Relaxed structures: Fm-3m BaF2(111) on P21/c TaON(100)

5 cells of BaF2(111) on 3 of TaON(100), with [1-21] along [011]; the film is strained by −0.1% and −4.7% in the plane and +2.3% along its normal. The learned potential PET-MAD placed the film on the substrate, for up to three pairs of terminations. DFT then relaxed up to 6 Å on each side of the interface, with the rest of the substrate held and the rest of the film rigid, and the same atoms of each slab alone.

The interface (30 Ba, 60 F, 48 N, 48 O and 48 Ta atoms), relaxed in r2SCAN+rVV10:
234
Lattice="5.0313 5.1739 0 -10.0627 5.1739 0 0 0 53.76" pbc="T T F"
O -3.683 2.797 6.779
O 1.349 2.797 6.779
O -8.894 5.383 6.78
O -3.862 5.383 6.78
O 1.169 5.383 6.78
O -3.683 7.971 6.779
Ta -4.674 3.987 7.925
Ta 0.358 3.987 7.925
Ta -7.905 6.575 7.921
Ta -2.874 6.575 7.921
Ta 2.158 6.575 7.921
Ta -4.674 9.161 7.925
N -1.252 2.757 8.515
N -6.296 5.346 8.512
N -1.265 5.346 8.512
N 3.767 5.346 8.512
N -6.283 7.931 8.515
N -1.252 7.931 8.515
N -3.812 2.645 9.267
N 1.22 2.645 9.267
N -8.768 5.233 9.266
N -3.737 5.233 9.266
N 1.295 5.233 9.266
N -3.812 7.819 9.267
Ta -0.277 1.399 9.881
Ta -7.27 3.986 9.879
Ta -2.238 3.986 9.879
Ta 2.793 3.986 9.879
Ta -5.309 6.573 9.881
Ta -0.277 6.573 9.881
O -1.636 2.288 11.007
O -5.911 4.876 11.006
O -0.88 4.875 11.006
O 4.152 4.875 11.006
O -6.667 7.462 11.007
O -1.636 7.462 11.007
O 0.857 1.373 11.66
O -3.372 3.96 11.659
O 1.659 3.96 11.659
O -4.174 6.547 11.66
O 0.858 6.547 11.66
O -3.372 9.134 11.659
Ta -2.74 2.242 12.764
Ta -4.807 4.829 12.764
Ta 0.225 4.829 12.764
Ta -7.772 7.416 12.764
Ta -2.74 7.416 12.764
Ta -4.807 10.003 12.764
N -1.29 0.995 13.495
N -6.257 3.582 13.495
N -1.226 3.582 13.495
N -6.321 6.169 13.495
N -1.29 6.169 13.495
N -6.257 8.756 13.495
N -3.805 3.473 14.054
N 1.226 3.473 14.054
N -8.773 6.06 14.054
N -3.742 6.06 14.054
N 1.29 6.06 14.054
N -3.805 8.647 14.054
Ta -0.225 2.226 14.785
Ta -7.322 4.813 14.785
Ta -2.291 4.813 14.785
Ta 2.74 4.813 14.785
Ta -5.256 7.4 14.785
Ta -0.225 7.4 14.785
O -0.864 0.496 15.91
O -1.652 3.083 15.91
O -5.895 5.67 15.91
O -0.864 5.67 15.91
O -6.683 8.257 15.91
O -1.652 8.257 15.91
O -4.168 2.208 16.527
O 0.864 2.208 16.527
O -8.411 4.795 16.527
O -3.379 4.795 16.527
O 1.652 4.795 16.527
O -4.168 7.382 16.527
Ta 0.225 0.478 17.652
Ta -2.74 3.065 17.652
Ta 2.291 3.065 17.652
Ta -4.807 5.652 17.652
Ta 0.225 5.652 17.652
Ta -2.74 8.239 17.652
N -1.29 1.818 18.383
N -6.257 4.405 18.383
N -1.226 4.405 18.383
N 3.805 4.405 18.383
N -6.321 6.992 18.383
N -1.29 6.992 18.383
N 1.29 1.709 18.942
N -3.805 4.296 18.942
N 1.226 4.296 18.942
N -3.742 6.883 18.942
N 1.29 6.883 18.942
N -3.805 9.47 18.942
Ta -5.256 3.049 19.673
Ta -0.225 3.049 19.673
Ta -7.322 5.636 19.673
Ta -2.291 5.636 19.673
Ta 2.74 5.636 19.673
Ta -5.256 8.223 19.673
O -0.861 1.325 20.791
O -6.682 3.912 20.799
O -1.644 3.917 20.797
O 3.361 3.899 20.782
O -5.888 6.483 20.793
O -0.875 6.503 20.801
O -4.165 3.028 21.413
O 0.877 3.011 21.411
O -8.4 5.618 21.429
O -3.387 5.607 21.423
O 1.619 5.599 21.423
O -4.161 8.205 21.413
Ta 0.284 1.316 22.541
Ta -2.763 3.898 22.544
Ta 2.234 3.883 22.54
Ta -4.792 6.466 22.545
Ta 0.229 6.477 22.549
Ta -2.743 9.067 22.548
N 3.808 5.226 23.137
N -1.246 2.66 23.198
N -6.359 7.804 23.188
N -6.266 5.24 23.284
N -1.222 5.229 23.261
N -1.278 7.829 23.25
N -3.729 2.521 23.823
N -3.775 7.742 23.83
N 1.27 2.551 23.887
N -8.812 5.124 23.9
N -3.783 5.132 23.874
N 1.255 5.142 23.921
Ta -2.179 1.318 24.432
Ta -5.358 9.083 24.426
Ta -5.295 3.888 24.603
Ta -0.318 3.934 24.608
Ta -7.237 6.491 24.61
Ta -2.254 6.527 24.576
O -1.346 2.499 25.679
O 3.758 5.086 25.683
O -6.045 7.673 25.661
O -1.162 7.652 25.737
O -6.277 5.069 25.805
O -1.417 5.089 25.752
F -4.006 3.506 26.207
F -8.417 6.454 26.299
F -3.417 6.826 26.274
F 0.81 3.965 26.435
Ba -0.016 6.298 27.705
Ba -7.977 4.171 27.828
Ba 3.137 3.409 27.918
Ba -0.527 2.024 28.015
Ba -3.91 5.144 28.039
F 2.306 5.862 28.581
F -5.695 3.418 28.785
F -1.515 4.443 28.799
F -4.618 7.448 28.762
F -8.124 6.588 28.915
F -5.16 10.072 28.954
F -7.847 4.136 30.52
F 0.114 6.293 30.46
F -0.84 2.204 30.611
F 3.077 3.246 30.616
F -3.883 5.235 30.621
Ba -5.575 3.474 31.539
Ba -1.52 4.548 31.544
Ba 2.487 5.596 31.462
Ba -8.574 6.545 31.501
Ba -4.607 7.683 31.459
F -3.228 2.775 32.455
F 0.797 3.81 32.455
F -6.247 5.879 32.455
F -2.222 6.914 32.455
F -5.241 10.018 32.455
F -5.566 3.52 34.2
F -1.541 4.555 34.2
F 2.484 5.59 34.2
F -8.584 6.624 34.2
F -4.559 7.659 34.2
Ba -3.223 2.802 35.145
Ba 0.802 3.837 35.145
Ba -6.242 5.907 35.145
Ba -2.217 6.941 35.145
Ba -5.235 10.046 35.145
F -0.88 2.085 36.09
F -7.924 4.154 36.09
F -3.899 5.189 36.09
F 0.126 6.224 36.09
F -6.918 8.294 36.09
F -3.218 2.83 37.835
F 0.807 3.865 37.835
F -6.237 5.934 37.835
F -2.211 6.969 37.835
F -5.23 10.074 37.835
Ba -0.875 2.112 38.78
Ba -7.919 4.182 38.78
Ba -3.894 5.217 38.78
Ba 0.131 6.252 38.78
Ba -6.912 8.321 38.78
F -5.576 3.465 39.724
F -1.551 4.499 39.724
F 2.474 5.534 39.724
F -8.595 6.569 39.724
F -4.57 7.604 39.724
F -0.87 2.14 41.47
F -7.914 4.21 41.47
F -3.889 5.245 41.47
F 0.137 6.279 41.47
F -6.907 8.349 41.47
Ba -5.569 3.483 42.426
Ba -1.544 4.517 42.426
Ba 2.481 5.552 42.426
Ba -8.588 6.587 42.426
Ba -4.563 7.622 42.426
F -3.23 2.755 43.388
F 0.795 3.79 43.388
F -6.249 5.859 43.388
F -2.224 6.894 43.388
F -5.243 9.998 43.388
F -5.568 3.502 45.091
F -1.543 4.537 45.091
F 2.482 5.572 45.091
F -8.587 6.606 45.091
F -4.562 7.641 45.091
Ba -3.224 2.781 46.058
Ba 0.801 3.816 46.058
Ba -6.243 5.885 46.058
Ba -2.218 6.92 46.058
Ba -5.237 10.025 46.058
F -0.883 2.062 46.956
F -7.926 4.131 46.956
F -3.901 5.166 46.956
F 0.124 6.201 46.956
F -6.92 8.271 46.956

The strained slab of Fm-3m BaF2(111) alone (30 Ba and 60 F atoms), relaxed in r2SCAN+rVV10:
90
Lattice="5.0313 5.1739 0 -10.0627 5.1739 0 0 0 33.6" pbc="T T F"
F -3.225 2.852 6.808
F 0.801 3.887 6.806
F -6.244 5.953 6.808
F -2.218 6.99 6.808
F -5.236 10.093 6.808
Ba -0.881 2.133 7.706
Ba -7.928 4.202 7.704
Ba -3.902 5.237 7.704
Ba 0.124 6.272 7.704
Ba -6.921 8.341 7.704
F -5.583 3.48 8.672
F -1.556 4.516 8.671
F 2.467 5.55 8.673
F -8.604 6.585 8.669
F -4.577 7.618 8.67
F -0.874 2.158 10.375
F -7.92 4.227 10.372
F -3.893 5.261 10.374
F 0.13 6.296 10.373
F -6.914 8.366 10.373
Ba -5.578 3.498 11.335
Ba -1.551 4.533 11.337
Ba 2.471 5.568 11.337
Ba -8.597 6.603 11.335
Ba -4.571 7.638 11.338
F -3.234 2.772 12.292
F 0.791 3.807 12.292
F -6.253 5.876 12.292
F -2.228 6.911 12.292
F -5.247 10.015 12.292
F -5.572 3.517 14.037
F -1.546 4.552 14.037
F 2.479 5.586 14.037
F -8.59 6.621 14.037
F -4.565 7.656 14.037
Ba -3.229 2.799 14.982
Ba 0.796 3.834 14.982
Ba -6.247 5.903 14.982
Ba -2.222 6.938 14.982
Ba -5.241 10.043 14.982
F -0.886 2.082 15.927
F -7.93 4.151 15.927
F -3.905 5.186 15.927
F 0.12 6.221 15.927
F -6.924 8.29 15.927
F -3.224 2.827 17.672
F 0.802 3.862 17.672
F -6.242 5.931 17.672
F -2.217 6.966 17.672
F -5.236 10.07 17.672
Ba -0.881 2.109 18.617
Ba -7.925 4.179 18.617
Ba -3.899 5.214 18.617
Ba 0.126 6.248 18.617
Ba -6.918 8.318 18.617
F -5.582 3.462 19.561
F -1.557 4.496 19.561
F 2.468 5.531 19.561
F -8.601 6.566 19.561
F -4.576 7.601 19.561
F -0.876 2.137 21.307
F -7.919 4.207 21.307
F -3.894 5.242 21.307
F 0.131 6.276 21.307
F -6.913 8.346 21.307
Ba -5.575 3.479 22.264
Ba -1.55 4.514 22.264
Ba 2.475 5.549 22.264
Ba -8.594 6.584 22.264
Ba -4.569 7.619 22.264
F -3.236 2.752 23.226
F 0.789 3.787 23.226
F -6.255 5.856 23.226
F -2.23 6.891 23.226
F -5.249 9.995 23.226
F -5.574 3.499 24.928
F -1.549 4.534 24.928
F 2.476 5.568 24.928
F -8.592 6.603 24.928
F -4.567 7.638 24.928
Ba -3.23 2.778 25.895
Ba 0.795 3.813 25.895
Ba -6.249 5.882 25.895
Ba -2.224 6.917 25.895
Ba -5.242 10.021 25.895
F -0.888 2.059 26.793
F -7.932 4.128 26.793
F -3.907 5.163 26.793
F 0.118 6.198 26.793
F -6.926 8.268 26.793
